Relaxed point defects in C3S2 (Cmce)

Each is one defect in a periodic cell, named by the atoms that it adds and removes. Nearby atoms may have rearranged, and its site needn't be the most stable one. Unless it was free, the lattice is the bulk crystal's, which may come from another functional.

Si in place of one S atom (C36S23Si, charge -1, atomic moments summing to 0.5 μB), loosely relaxed in r2SCAN+rVV10:
60
Lattice="9.1971 -2.5712 0 0 10.285 0 3.0657 -2.5712 12.9996" pbc="T T T"
C 0.104 0.078 0.015
C 3.016 7.668 0.023
C 6.122 -0.159 0.124
C 9.149 2.6 0.074
C 6.079 5.571 0.754
C 9.26 -1.578 0.902
C 3.032 8.561 0.932
C 6.103 0.771 0.996
C 3.063 3.493 0.956
C 9.146 3.393 1.072
S 6.005 6.646 1.878
S 3.044 -0.641 2.041
S 9.209 -0.479 1.992
S 6.077 1.881 2.078
S 2.912 4.464 2.164
S 9.146 4.349 2.298
S 9.27 -3.018 4.219
S 6.205 -0.756 4.328
S 3.113 1.921 4.415
S 6.19 4.473 4.399
S 3.057 7.089 4.374
S 9.305 1.582 4.647
C 9.208 6.254 5.391
C 6.15 -1.754 5.514
C 6.192 3.38 5.502
C 3.03 5.995 5.477
C 3.04 0.896 5.576
C 9.256 0.618 5.885
C 9.146 5.412 6.345
C 6.161 2.486 6.407
C 3.04 5.117 6.399
C 2.979 0.044 6.524
C 6.1 7.707 6.486
C 9.239 -0.143 6.918
C 6.112 1.621 7.343
C 9.07 4.539 7.268
C 3.087 4.271 7.353
C 2.919 -0.816 7.461
C 6.056 6.881 7.456
C 9.249 -0.794 8.023
S 8.999 3.473 8.39
S 6.035 0.594 8.504
S 3.169 3.265 8.53
S 2.877 -1.876 8.596
S 6.007 5.869 8.631
Si 9.276 -1.476 9.629
S 9.338 0.875 10.255
S 6.482 -1.782 10.881
S 3.002 0.748 10.935
S 6.101 3.188 10.938
S 3.148 5.825 10.986
S 9.234 5.483 11.207
C 9.264 1.5 11.704
C 6.339 -0.74 12.031
C 3.015 1.766 12.108
C 6.087 4.228 12.09
C 3.169 6.901 12.105
C 9.209 -3.683 12.277
C 9.212 2.156 12.794
C 6.229 0.106 12.98

Si in place of one S atom (C36S23Si, charge +1, atomic moments summing to 0.5 μB), loosely relaxed in r2SCAN+rVV10:
60
Lattice="9.1971 -2.5712 0 0 10.285 0 3.0657 -2.5712 12.9996" pbc="T T T"
C 3.148 2.776 0.004
C 6.202 4.965 0.046
C 0.012 5.14 0.047
C 6.094 -0.341 0.108
C 9.225 -1.597 0.795
C 2.96 8.544 0.785
C 6.071 0.608 0.962
C 3.084 3.583 0.995
C 6.113 5.868 0.97
C 9.219 3.308 1.094
S 2.922 -0.645 1.881
S 9.243 -0.501 1.894
S 6.044 1.765 1.996
S 6.015 6.972 2.028
S 3.014 4.555 2.191
S 9.219 4.192 2.356
S 9.189 -3.112 4.166
S 6.12 -0.701 4.349
S 3.111 1.855 4.271
S 6.19 4.43 4.251
S 3.209 7.264 4.311
S 9.136 1.077 4.85
C 9.169 6.118 5.301
C 2.993 0.849 5.441
C 6.121 3.398 5.406
C 3.183 6.186 5.427
C 6.165 -1.705 5.53
C 9.191 0.301 6.167
C 9.147 5.234 6.22
C 6.049 2.539 6.341
C 3.164 5.299 6.341
C 2.895 0.012 6.398
C 6.189 -2.531 6.5
C 9.082 4.351 7.136
C 9.243 -0.296 7.324
C 5.939 1.671 7.269
C 3.178 4.441 7.284
C 2.818 -0.818 7.362
C 6.186 6.933 7.477
S 9 3.285 8.257
S 5.806 0.631 8.405
S 3.208 3.4 8.431
S 2.75 -1.824 8.538
C 9.335 -0.673 8.521
S 6.177 5.938 8.661
Si 9.339 -1.275 10.213
S 9.583 1.041 10.59
S 6.517 -1.586 10.839
S 2.895 0.855 10.808
S 6.163 3.133 10.83
S 3.19 5.861 10.833
S 9.19 5.495 11
C 6.327 -0.602 12.029
C 3.026 1.799 12.04
C 6.106 4.184 11.969
C 3.137 6.909 11.971
C 9.374 1.634 12.051
C 9.17 -3.787 12.179
C 3.093 -2.501 12.898
C 6.063 5.066 12.888

Si in place of one S atom (C36S23Si, charge +2), loosely relaxed in r2SCAN+rVV10:
60
Lattice="9.1971 -2.5712 0 0 10.285 0 3.0657 -2.5712 12.9996" pbc="T T T"
C 3.218 2.477 0.032
C 0.101 5.244 0.083
C 6.104 5.955 0.75
C 9.205 -1.855 0.823
C 9.202 3.633 0.911
C 6.192 0.736 1.017
C 3.3 3.349 0.958
C 3.073 8.514 1.029
S 6.067 7.033 1.863
S 9.236 -0.842 1.999
S 9.096 4.778 1.957
S 3.384 4.412 2.085
S 3.078 -0.859 2.281
S 6.231 1.674 2.256
S 9.811 2.277 3.713
S 6.221 -0.999 4.488
S 3.22 1.799 4.457
S 6.302 4.401 4.46
S 9.351 6.966 4.623
S 3.451 6.834 4.835
C 9.423 1.473 4.941
C 3.186 0.754 5.603
C 6.184 3.382 5.599
C 9.28 5.908 5.756
C 6.415 -1.638 5.861
C 3.177 5.724 5.883
C 9.001 0.757 5.956
C 3.159 -0.103 6.548
C 6.106 2.526 6.569
C 2.953 4.794 6.725
C 9.213 5.031 6.68
C 8.459 0.044 6.818
C 6.649 -2.116 7.095
C 3.095 -0.931 7.517
C 6.078 1.693 7.509
C 2.696 3.832 7.53
C 9.179 4.179 7.631
C 6.189 7.009 7.595
Si 7.745 -0.894 8.222
S 5.71 5.733 8.271
S 2.393 2.688 8.52
S 3.024 -1.924 8.704
S 6.078 0.689 8.747
S 9.141 3.167 8.804
S 9.18 6.151 10.627
S 6.199 3.471 10.757
S 2.986 5.618 10.842
S 6.016 -2.012 10.972
S 9.253 0.329 11.017
S 3.267 0.616 11.149
C 9.196 -3.29 11.925
C 3.006 6.702 11.949
C 9.205 1.512 12.022
C 6.156 4.424 11.982
C 6.168 -0.961 12.105
C 3.218 1.74 12.209
C 9.188 2.476 12.855
C 3.038 7.587 12.868
C 9.22 -2.587 12.991
C 6.132 5.193 12.996

As in place of one S atom (AsC36S23, charge -1), loosely relaxed in r2SCAN+rVV10:
60
Lattice="9.1971 -2.5712 0 0 10.285 0 3.0657 -2.5712 12.9996" pbc="T T T"
C 3.052 7.675 0.02
C 6.107 -0.074 0.06
C 0.045 0.056 0.052
C 6.068 5.156 0.064
C 9.206 -1.606 0.948
C 2.997 3.44 0.893
C 9.126 3.407 0.9
C 3.051 8.561 0.937
C 6.073 0.837 0.95
C 6.064 6.019 1
S 9.163 -0.517 2.046
S 3.041 -0.655 2.059
S 6.036 1.926 2.052
S 9.141 4.44 2.06
S 2.895 4.454 2.07
S 6.064 7.078 2.132
S 9.267 -3.09 4.328
S 6.154 4.502 4.425
S 3.138 7.018 4.409
S 6.257 -0.596 4.492
S 3.099 1.947 4.456
S 9.38 1.89 4.465
C 6.179 3.417 5.532
C 3.04 5.943 5.533
C 9.244 6.137 5.46
C 6.198 -1.685 5.592
C 9.291 0.838 5.646
C 3.082 0.879 5.576
C 6.176 2.53 6.445
C 9.218 5.261 6.384
C 3.074 -0.015 6.485
C 2.993 5.083 6.47
C 6.152 7.701 6.494
C 9.234 -0.003 6.588
C 9.18 4.366 7.289
C 3.063 -0.91 7.392
C 6.175 1.655 7.373
C 2.947 4.231 7.419
C 6.135 6.814 7.407
C 9.224 -0.839 7.581
S 9.133 3.293 8.406
S 6.167 0.603 8.509
S 6.11 5.746 8.528
S 3.067 8.287 8.495
S 2.934 3.215 8.594
As 9.227 -1.948 8.884
S 9.234 0.868 10.815
S 6.352 -1.899 10.88
S 2.986 0.626 10.887
S 6.093 3.176 10.955
S 3.138 5.804 11.025
S 9.251 5.616 11.094
C 6.225 -0.846 12.014
C 2.983 1.68 12.024
C 9.176 1.808 12.054
C 6.106 4.226 12.095
C 3.128 6.878 12.144
C 9.209 -3.568 12.179
C 6.142 0.027 12.939
C 12.179 -0.019 12.954

As in place of one S atom (AsC36S23, charge +1), loosely relaxed in r2SCAN+rVV10:
60
Lattice="9.1971 -2.5712 0 0 10.285 0 3.0657 -2.5712 12.9996" pbc="T T T"
C 9.205 -2.57 0.135
C 6.127 -0.04 0.056
C 2.983 2.646 0.057
C 6.105 0.938 0.873
C 9.177 3.319 0.928
C 6.096 5.902 0.894
C 3.05 8.599 0.906
C 9.174 -1.659 1.025
C 2.983 3.504 1
S 6.077 2.105 1.893
S 2.988 -0.626 2.039
S 6.118 6.945 2.039
S 9.134 -0.561 2.121
S 9.173 4.312 2.119
S 2.989 4.532 2.159
S 5.732 -0.4 3.939
S 9.383 7.004 4.296
S 3.272 7.078 4.423
S 6.268 4.461 4.501
S 3.044 1.948 4.562
S 9.329 1.737 4.786
C 5.878 -1.367 5.113
C 9.411 5.911 5.394
C 6.201 3.409 5.639
C 3.256 6.042 5.577
C 3.014 0.881 5.688
C 9.16 0.64 5.852
C 6.088 -2.165 6.112
C 9.416 5.012 6.3
C 3.23 5.183 6.519
C 3.008 -0.015 6.594
C 6.141 2.536 6.568
C 9.02 -0.293 6.736
C 6.442 7.383 7.054
C 9.347 4.192 7.276
C 3.157 4.308 7.446
C 3.037 -0.928 7.484
C 6.076 1.674 7.507
C 8.86 -1.198 7.604
S 7.021 6.538 8.274
S 9.245 3.221 8.482
S 3.037 3.251 8.571
S 3.102 8.25 8.566
S 5.984 0.644 8.663
As 8.818 -2.29 9.017
S 9.165 0.657 10.788
S 6.132 3.409 10.754
S 2.968 0.597 10.86
S 6.016 -1.933 11.071
S 3.06 5.759 11.098
S 9.305 5.562 11.182
C 2.998 1.643 12.006
C 9.155 1.653 11.976
C 6.132 4.366 11.972
C 9.237 -3.57 12.22
C 6.034 -0.829 12.16
C 3.069 6.823 12.225
C 9.139 2.475 12.949
C 12.231 -0.075 12.952
C 6.134 5.17 12.965

As in place of one S atom (AsC36S23, atomic moments summing to 0.5 μB), loosely relaxed in r2SCAN+rVV10:
60
Lattice="9.1971 -2.5712 0 0 10.285 0 3.0657 -2.5712 12.9996" pbc="T T T"
C 9.177 -2.569 0.021
C 3.069 2.636 0.033
C 0.021 5.12 0.021
C 6.145 5.154 0.089
C 9.151 -1.664 0.918
C 6.08 0.8 0.852
C 9.193 3.425 0.946
C 3.012 8.546 0.896
C 3.049 3.504 0.966
C 6.11 6.041 1.003
S 2.975 -0.65 1.999
S 9.13 -0.574 2.02
S 6.066 1.883 1.963
S 3.021 4.547 2.113
S 9.146 4.485 2.078
S 6.058 7.112 2.121
S 9.227 -3.113 4.358
S 3.099 1.92 4.41
S 6.185 4.474 4.366
S 6.217 -0.626 4.491
S 9.318 1.908 4.467
S 3.167 7.156 4.457
C 6.174 3.406 5.491
C 9.196 6.109 5.484
C 6.18 -1.7 5.607
C 3.048 0.872 5.552
C 9.254 0.87 5.632
C 3.15 6.079 5.573
C 6.14 2.526 6.411
C 9.167 5.221 6.4
C 3.001 0.004 6.485
C 3.134 5.191 6.487
C 6.155 7.702 6.527
C 9.201 0.015 6.575
C 6.083 1.665 7.35
C 9.144 4.323 7.304
C 2.978 -0.879 7.402
C 3.108 4.305 7.405
C 9.135 -0.853 7.529
C 6.125 6.829 7.454
S 9.12 3.233 8.406
S 2.958 -1.948 8.526
S 6.017 0.624 8.498
S 3.08 3.242 8.533
S 6.109 5.78 8.597
As 9.081 -1.993 8.822
S 3.085 0.634 10.943
S 9.381 0.792 10.911
S 6.161 -1.88 10.982
S 6.197 3.124 10.951
S 9.239 5.53 11.045
S 3.192 5.789 10.958
C 9.194 -3.627 12.106
C 6.14 -0.818 12.113
C 3.093 1.68 12.089
C 9.296 1.761 12.113
C 6.15 4.187 12.08
C 3.117 6.843 12.095
C 9.163 -2.675 12.954
C 6.109 5.076 12.992

As in place of one S atom (AsC36S23, charge +3), loosely relaxed in r2SCAN+rVV10:
60
Lattice="9.1971 -2.5712 0 0 10.285 0 3.0657 -2.5712 12.9996" pbc="T T T"
C 9.023 2.658 0.157
C 2.962 3.477 0.661
C 6.272 5.944 0.751
C 9.133 -1.584 0.855
C 6.009 0.717 0.854
C 2.821 8.334 0.863
C 8.961 3.389 1.235
S 3.019 4.629 1.694
S 6.219 7.041 1.828
S 6.057 1.737 2.024
S 2.722 -1.019 2.101
S 9.197 -0.63 2.08
S 8.888 4.212 2.517
S 3.271 1.955 3.54
S 5.914 4.484 4.309
S 9.146 6.984 4.477
S 6.391 -0.769 4.648
S 2.441 6.543 4.551
C 3.167 1.137 4.827
S 8.945 1.056 5.127
C 6.006 3.385 5.392
C 9.019 5.955 5.639
C 6.201 -1.851 5.713
C 2.937 5.768 5.792
C 3.037 0.459 5.927
C 6.06 2.474 6.285
C 9.79 0.619 6.353
C 8.932 5.097 6.577
C 6.034 7.51 6.609
C 3.297 5.088 6.815
C 2.81 -0.143 6.998
C 6.106 1.589 7.205
C 10.523 0.304 7.348
C 8.93 4.205 7.491
C 5.88 6.602 7.459
C 3.931 4.619 7.845
S 6.151 0.512 8.316
S 2.419 -0.828 8.391
C 2.11 2.588 8.369
S 5.631 5.444 8.516
S 8.93 3.135 8.609
S 3.591 3.318 8.899
As 10.572 -1.425 9.505
S 8.942 5.919 10.612
S 2.753 6.217 10.599
S 5.933 -2.048 10.825
S 6.337 3.033 10.842
S 8.906 0.445 10.917
S 3.18 0.824 10.992
C 2.854 7.145 11.839
C 8.992 -3.441 11.859
C 5.952 -0.969 11.933
C 6.132 4.111 11.94
C 9.214 1.537 11.992
C 2.946 1.884 12.182
C 12.13 -4.937 12.849
C 5.965 -0.056 12.827
C 9.04 -2.67 12.875
C 9.357 2.441 12.867
C 5.98 4.977 12.863

As in place of one S atom (AsC36S23, charge +2, atomic moments summing to 0.6 μB), loosely relaxed in r2SCAN+rVV10:
60
Lattice="9.1971 -2.5712 0 0 10.285 0 3.0657 -2.5712 12.9996" pbc="T T T"
C 6.416 5.265 0.048
C 5.946 -0.34 0.14
C 0.08 5.09 0.237
C 9.114 -1.596 0.714
C 2.868 8.41 0.696
C 3.147 3.553 0.91
C 5.944 0.598 1.008
C 6.216 6.105 1.018
C 9.288 3.201 1.326
S 2.747 -0.797 1.802
S 9.112 -0.548 1.855
S 5.957 1.756 2.037
S 3.208 4.595 2.05
S 5.998 7.118 2.139
S 9.282 4.006 2.636
S 3.065 1.846 4.044
S 9.115 7.117 4.101
S 6.15 4.447 4.222
S 6.1 -0.647 4.414
S 3.234 7.26 4.358
S 9.113 0.586 4.942
C 2.935 0.904 5.268
C 6.097 3.383 5.35
C 9.111 6.093 5.264
C 3.201 6.173 5.463
C 6.176 -1.695 5.56
C 9.101 5.218 6.191
C 9.218 0.006 6.345
C 2.817 0.131 6.274
C 6.045 2.498 6.264
C 3.175 5.275 6.369
C 6.224 -2.549 6.501
C 9.055 4.324 7.099
C 5.958 1.613 7.179
C 2.714 -0.658 7.272
C 3.223 4.398 7.291
C 6.213 6.872 7.444
C 9.276 -0.44 7.567
S 8.987 3.251 8.216
S 5.845 0.548 8.297
S 3.321 3.332 8.415
S 2.605 -1.616 8.483
S 6.198 5.831 8.586
C 9.31 -0.723 8.787
As 9.335 -0.961 10.582
S 3.327 6.075 10.582
S 10.141 1.314 10.666
S 6.292 3.006 10.75
S 9.087 5.803 10.792
S 6.216 -1.768 10.86
S 2.92 0.852 10.96
C 3.146 7.036 11.783
C 6.158 4.063 11.877
C 6.168 -0.737 12.028
C 9.037 -3.661 12.107
C 9.693 1.962 12.053
C 3.088 1.768 12.219
C 3.011 -2.445 12.764
C 6.05 4.946 12.791
C 6.165 0.113 12.971

In in place of one C atom (C35InS24, charge +1), loosely relaxed in r2SCAN+rVV10:
60
Lattice="9.1971 -2.5712 0 0 10.285 0 3.0657 -2.5712 12.9996" pbc="T T T"
C 3.305 2.673 0.047
C 6.28 5.089 0.01
C 6.012 0.024 0.145
C 0.064 4.841 0.069
C 3.11 7.78 0.07
C 9.244 -0.223 0.257
C 9.281 3.211 0.913
C 6.286 6.008 0.897
C 2.992 8.712 0.936
C 3.348 3.529 1.005
C 6.077 0.908 1.078
S 9.418 -0.387 1.842
S 9.29 4.443 1.898
S 2.826 -0.444 1.981
S 6.277 7.12 1.975
S 6.21 1.954 2.194
S 3.367 4.536 2.166
S 2.992 7.2 4.303
S 9.155 1.875 4.437
S 9.192 7.096 4.448
S 6.013 -0.686 4.519
S 6.239 4.563 4.477
S 3.048 1.83 4.746
C 3.003 6.116 5.406
C 6.041 -1.754 5.641
C 9.104 0.846 5.593
C 6.199 3.496 5.603
C 9.197 6.046 5.587
C 3.026 0.76 5.857
C 3.007 5.216 6.313
C 9.072 -0.021 6.531
C 6.168 2.613 6.522
C 9.199 5.171 6.517
C 6.061 7.649 6.562
C 3.01 -0.142 6.769
C 2.997 4.342 7.237
C 6.129 1.74 7.45
C 9.174 4.299 7.445
C 9.064 -0.898 7.453
C 6.082 6.776 7.49
C 3.011 -1.081 7.619
S 2.986 3.278 8.369
S 9.059 -1.966 8.582
S 6.081 0.687 8.587
S 9.147 3.243 8.585
S 6.105 5.719 8.625
S 3.02 7.984 8.597
S 3.04 0.83 10.768
S 9.398 0.538 10.992
S 5.928 -1.906 11.096
S 6.233 3.172 11.11
S 3.171 4.926 11.109
S 9.357 5.757 11.133
C 3.095 6.402 11.399
In 3 -1.651 11.548
C 9.354 1.614 12.112
C 6.183 -0.792 12.173
C 6.216 4.28 12.199
C 9.167 -3.433 12.25
C 3.1 1.055 12.468

In in place of one C atom (C35InS24, charge +3), loosely relaxed in r2SCAN+rVV10:
60
Lattice="9.1971 -2.5712 0 0 10.285 0 3.0657 -2.5712 12.9996" pbc="T T T"
C 8.985 3.016 0.157
C 2.696 8.159 0.165
C 6.03 0.323 0.343
C 3.021 3.108 0.467
C 5.759 5.663 0.719
C 2.322 9.153 0.85
C 8.891 3.943 1.006
C 5.782 1.202 1.276
In 8.214 7.482 1.354
S 1.843 0.081 1.728
S 2.801 4.026 1.696
S 5.622 6.728 1.878
S 8.825 4.978 2.203
S 5.557 2.17 2.43
S 8.137 -0.918 2.962
S 3.026 7.011 4.093
S 6.818 -1.498 4.381
S 9.111 2.093 4.511
S 3.005 1.985 4.575
S 6.175 4.491 4.565
S 9.416 -2.997 4.799
C 3.054 6.037 5.302
C 7.625 -2.613 5.408
C 3.281 0.859 5.604
C 9.186 1.054 5.656
C 6.144 3.392 5.661
C 9.829 6.091 5.763
C 3.058 5.236 6.293
C 7.084 7.079 6.442
C 3.471 -0.072 6.453
C 9.263 0.173 6.581
C 6.128 2.5 6.569
C 9.7 5.244 6.68
C 3.066 4.384 7.244
C 3.587 -0.959 7.363
C 9.442 -0.763 7.427
C 6.702 6.32 7.389
C 6.148 1.716 7.575
C 9.405 4.441 7.648
S 9.677 -1.912 8.445
S 3.077 3.342 8.392
S 3.699 -2.026 8.48
S 6.166 5.398 8.521
S 6.188 0.792 8.818
S 8.736 3.67 8.789
S 6.829 -2.219 10.532
S 9.396 0.682 10.483
S 3.257 5.718 10.715
S 3.211 0.941 11.269
S 6.118 3.443 11.367
C 11.668 4.227 11.485
S 9.668 5.956 11.462
C 6.536 -1.148 11.605
C 9.163 1.531 11.737
C 11.018 5.114 12.204
C 3.002 2.07 12.291
C 5.956 4.607 12.359
C 9.353 -3.123 12.495
C 6.322 -0.256 12.495
C 8.984 2.27 12.779

In in place of one C atom (C35InS24, atomic moments summing to 0.6 μB), loosely relaxed in r2SCAN+rVV10:
60
Lattice="9.1971 -2.5712 0 0 10.285 0 3.0657 -2.5712 12.9996" pbc="T T T"
C 6.202 5.145 0.011
C 6.014 -0.007 0.068
C 9.156 2.646 0.082
C 3.006 2.676 0.074
In 9.109 -1.634 0.809
C 2.739 8.654 0.783
C 6.319 6.077 0.865
C 5.984 0.868 1
C 3.047 3.55 1.004
C 9.155 3.491 1.038
S 2.543 -0.513 1.851
S 6.477 7.217 1.917
S 5.958 1.917 2.134
S 3.098 4.599 2.139
S 9.152 4.503 2.208
S 9.134 -0.27 2.552
S 3.049 1.798 4.42
S 6.263 4.572 4.424
S 3.139 7.185 4.531
S 9.173 -3.133 4.62
S 6.23 -0.667 4.567
S 9.356 2.08 4.681
C 6.249 3.486 5.53
C 3.067 0.759 5.569
C 3.187 6.043 5.578
C 6.155 -1.716 5.702
C 9.289 0.967 5.75
C 9.212 6.058 5.715
C 6.24 2.589 6.436
C 3.215 5.09 6.423
C 3.059 -0.094 6.517
C 9.231 0.039 6.626
C 9.236 5.158 6.62
C 6.118 7.687 6.624
C 3.201 4.107 7.235
C 6.201 1.709 7.357
C 3.057 -0.917 7.491
C 9.19 -0.864 7.519
C 9.235 4.251 7.513
C 6.12 6.804 7.541
S 3.182 2.911 8.215
S 6.135 0.649 8.486
S 9.149 -1.956 8.624
S 9.229 3.148 8.604
S 3.06 -1.917 8.677
S 6.124 5.738 8.669
S 2.906 5.295 10.331
S 6.13 -1.81 10.997
S 6.144 3.112 10.987
S 9.094 5.786 10.997
S 9.111 0.548 11.054
S 3.008 0.66 11.073
C 2.939 6.462 11.405
C 6.037 4.23 12.048
C 9.07 -3.441 12.13
C 6.105 -0.757 12.134
C 9.189 1.648 12.133
C 3.016 1.762 12.169
C 2.998 7.447 12.177
C 5.939 5.164 12.916

In in place of one C atom (C35InS24, charge +2, atomic moments summing to 0.6 μB), loosely relaxed in r2SCAN+rVV10:
60
Lattice="9.1971 -2.5712 0 0 10.285 0 3.0657 -2.5712 12.9996" pbc="T T T"
C 5.973 0.055 0.128
C 6.281 5.129 0.089
C 3.082 7.813 0.128
C 9.199 -0.364 0.184
C 9.239 2.119 0.323
C 3.276 3.514 0.949
C 6.248 6.055 0.97
C 2.983 8.749 0.991
C 5.992 0.922 1.08
C 9.247 3.115 1.103
S 9.226 -0.957 1.653
S 2.861 -0.408 2.047
S 9.249 4.366 2.048
S 6.191 7.167 2.045
S 3.276 4.509 2.12
S 6.078 1.956 2.212
S 9.218 1.506 4.038
S 3.008 7.191 4.287
S 6.246 4.569 4.438
S 5.973 -0.664 4.529
S 9.201 7.09 4.491
S 3.145 1.951 4.747
C 9.15 0.653 5.334
C 2.996 6.119 5.401
C 6.019 -1.739 5.645
C 6.252 3.503 5.566
C 9.2 6.031 5.622
C 3.078 0.885 5.848
C 2.991 5.236 6.326
C 9.108 -0.075 6.38
C 6.242 2.627 6.491
C 9.197 5.153 6.548
C 6.055 7.661 6.562
C 3.029 -0.027 6.759
C 3.005 4.392 7.278
C 9.086 -0.869 7.38
C 6.193 1.768 7.433
C 9.182 4.284 7.481
C 6.09 6.786 7.488
C 3.02 -0.967 7.597
S 3.024 3.356 8.437
S 3.02 8.036 8.519
S 9.061 -1.849 8.579
S 6.137 0.731 8.585
S 9.171 3.238 8.629
S 6.126 5.727 8.623
S 3.108 1.015 10.867
S 5.908 -1.89 10.997
S 9.473 0.575 11.078
S 3.174 5.03 11.146
S 9.392 5.842 11.074
In 3.008 -1.527 11.177
S 6.211 3.209 11.164
C 3.097 6.515 11.374
C 6.141 -0.789 12.096
C 9.173 -3.377 12.216
C 9.387 1.653 12.194
C 6.191 4.315 12.253
C 3.096 0.992 12.589
C 6.309 0.096 12.981

In in place of one C atom (C35InS24, charge -1), loosely relaxed in r2SCAN+rVV10:
60
Lattice="9.1971 -2.5712 0 0 10.285 0 3.0657 -2.5712 12.9996" pbc="T T T"
C 5.991 -0.035 0.025
C 6.226 5.191 0.014
C 3.04 2.662 0.065
C 9.165 2.663 0.067
In 9.113 -1.591 0.732
C 2.725 8.667 0.806
C 6.34 6.118 0.875
C 5.98 0.834 0.959
C 3.081 3.524 1.005
C 9.164 3.506 1.021
S 2.552 -0.513 1.892
S 6.469 7.234 1.956
S 5.987 1.874 2.104
S 9.154 4.506 2.205
S 3.122 4.558 2.156
S 9.147 -0.298 2.554
S 6.251 4.556 4.409
S 3.022 1.727 4.485
S 3.127 7.189 4.533
S 9.155 -3.131 4.58
S 6.253 -0.647 4.587
S 9.357 2.08 4.68
C 6.241 3.476 5.522
C 3.04 0.689 5.639
C 3.176 6.047 5.591
C 6.172 -1.713 5.711
C 9.174 6.062 5.688
C 9.295 0.977 5.758
C 6.245 2.582 6.431
C 3.21 5.09 6.429
C 3.037 -0.164 6.586
C 9.238 0.053 6.638
C 9.202 5.169 6.595
C 6.13 7.675 6.615
C 3.207 4.108 7.247
C 6.214 1.703 7.352
C 9.196 -0.853 7.528
C 9.222 4.256 7.488
C 6.113 6.79 7.534
C 3.041 -0.983 7.566
S 3.196 2.921 8.241
S 6.149 0.647 8.486
S 9.148 -1.945 8.634
S 9.279 3.167 8.588
S 6.057 5.733 8.666
S 3.037 -1.977 8.756
S 2.998 5.322 10.316
S 9.001 5.773 10.942
S 6.126 -1.82 10.986
S 6.177 3.127 11.012
S 9.122 0.59 11.056
S 3.007 0.663 11.07
C 2.97 6.531 11.379
C 9.004 -3.462 12.078
C 6.135 -0.767 12.121
C 9.212 1.699 12.132
C 6.035 4.249 12.068
C 2.962 7.548 12.1
C 3.02 1.775 12.157
C 5.922 5.179 12.935

Mn in place of one S atom (C36MnS23, charge +1, atomic moments summing to 3.8 μB), loosely relaxed in r2SCAN+rVV10:
60
Lattice="9.1971 -2.5712 0 0 10.285 0 3.0657 -2.5712 12.9996" pbc="T T T"
C 6.152 0.107 0.16
C 9.26 -1.634 0.72
C 3.113 3.533 0.708
C 6.209 5.951 0.831
C 3.032 8.705 0.808
C 9.179 3.367 1.028
C 6.108 1.013 1.067
S 9.252 -0.542 1.821
S 3.088 4.597 1.822
S 2.981 -0.503 1.921
S 6.158 7.041 1.923
S 6.057 2.098 2.173
S 9.242 4.255 2.285
S 5.994 -0.627 4.198
S 9.249 7.136 4.184
S 3.11 7.194 4.186
S 3.174 2.054 4.302
S 6.201 4.639 4.463
S 9.069 0.505 5.241
C 3.022 6.134 5.316
C 6.042 -1.652 5.362
C 3.105 0.985 5.425
C 9.237 6.151 5.382
C 6.167 3.547 5.563
C 2.959 5.261 6.242
C 6.076 -2.492 6.318
C 3.05 0.105 6.345
C 9.223 5.326 6.354
C 9.118 -0.367 6.495
C 6.13 2.645 6.463
C 2.944 4.389 7.172
C 3.013 -0.75 7.291
C 9.193 4.491 7.317
C 6.055 6.932 7.26
C 6.069 1.754 7.373
C 9.168 -1.069 7.588
S 2.928 3.325 8.299
S 6.025 5.89 8.405
S 2.977 -1.778 8.45
S 6 0.676 8.484
S 9.159 3.477 8.49
C 9.233 -1.607 8.729
Mn 9.256 -1.908 10.639
S 9.242 0.748 10.673
S 6.573 -1.901 10.781
S 2.743 0.806 10.813
S 6.215 3.309 10.836
S 3.115 5.798 10.777
S 9.298 5.915 11.015
C 6.368 -0.815 11.894
C 3.129 6.858 11.906
C 9.27 1.659 11.953
C 2.887 1.812 12.015
C 6.172 4.366 11.971
C 9.251 -3.334 12.217
C 3.135 -2.539 12.823
C 6.226 0.072 12.785
C 9.298 2.479 12.918
C 6.138 5.242 12.896
C 12.181 0.043 12.99

Mn in place of one S atom (C36MnS23, charge -1, atomic moments summing to 2.2 μB), loosely relaxed in r2SCAN+rVV10:
60
Lattice="9.1971 -2.5712 0 0 10.285 0 3.0657 -2.5712 12.9996" pbc="T T T"
C 6.213 0.968 0.468
C 3.046 3.463 0.831
C 6.093 6.133 0.788
C 3.14 8.76 0.753
C 9.121 -1.582 0.869
C 9.131 3.374 0.903
S 6.06 1.879 1.747
S 3.159 -0.427 1.844
S 6.076 7.22 1.897
S 9.081 -0.509 1.987
S 3.059 4.482 1.999
S 9.177 4.381 2.081
S 6.203 4.571 4.2
S 3.077 7.28 4.223
S 9.192 -3.099 4.372
S 5.935 -0.505 4.386
S 3.018 1.806 4.548
C 3.046 6.212 5.35
C 6.153 3.545 5.36
C 5.953 -1.57 5.51
C 9.197 6.12 5.497
S 9.084 0.721 5.584
C 2.888 0.879 5.815
C 6.113 2.694 6.307
C 3.024 5.333 6.269
C 5.973 -2.456 6.429
C 9.195 5.232 6.412
C 9.177 -0.224 6.815
C 2.833 0.093 6.804
C 6.091 1.819 7.233
C 3.008 4.456 7.196
C 9.163 4.331 7.314
C 6.006 6.919 7.319
C 9.34 -1.005 7.821
C 2.597 -0.573 7.908
S 2.985 3.398 8.327
S 6.085 0.753 8.358
S 9.114 3.241 8.415
S 6.046 5.812 8.407
S 3.01 -1.929 8.744
C 9.781 -1.815 8.711
Mn 10.637 -3.11 9.658
S 9.236 5.738 10.71
S 6.137 -1.88 10.811
S 3.294 0.743 10.764
S 9.229 0.725 10.831
S 6.115 3.26 10.879
S 3.093 5.765 11.008
C 9.593 -3.078 11.384
C 6.116 -0.826 11.948
C 3.062 1.718 11.967
C 9.189 1.781 11.964
C 6.155 4.358 11.977
C 3.049 6.878 12.088
C 9.391 -2.348 12.456
C 6.099 0.046 12.877
C 12.193 -0.026 12.929
C 9.169 2.666 12.883
C 6.188 5.27 12.865
C 12.219 -5.056 12.968
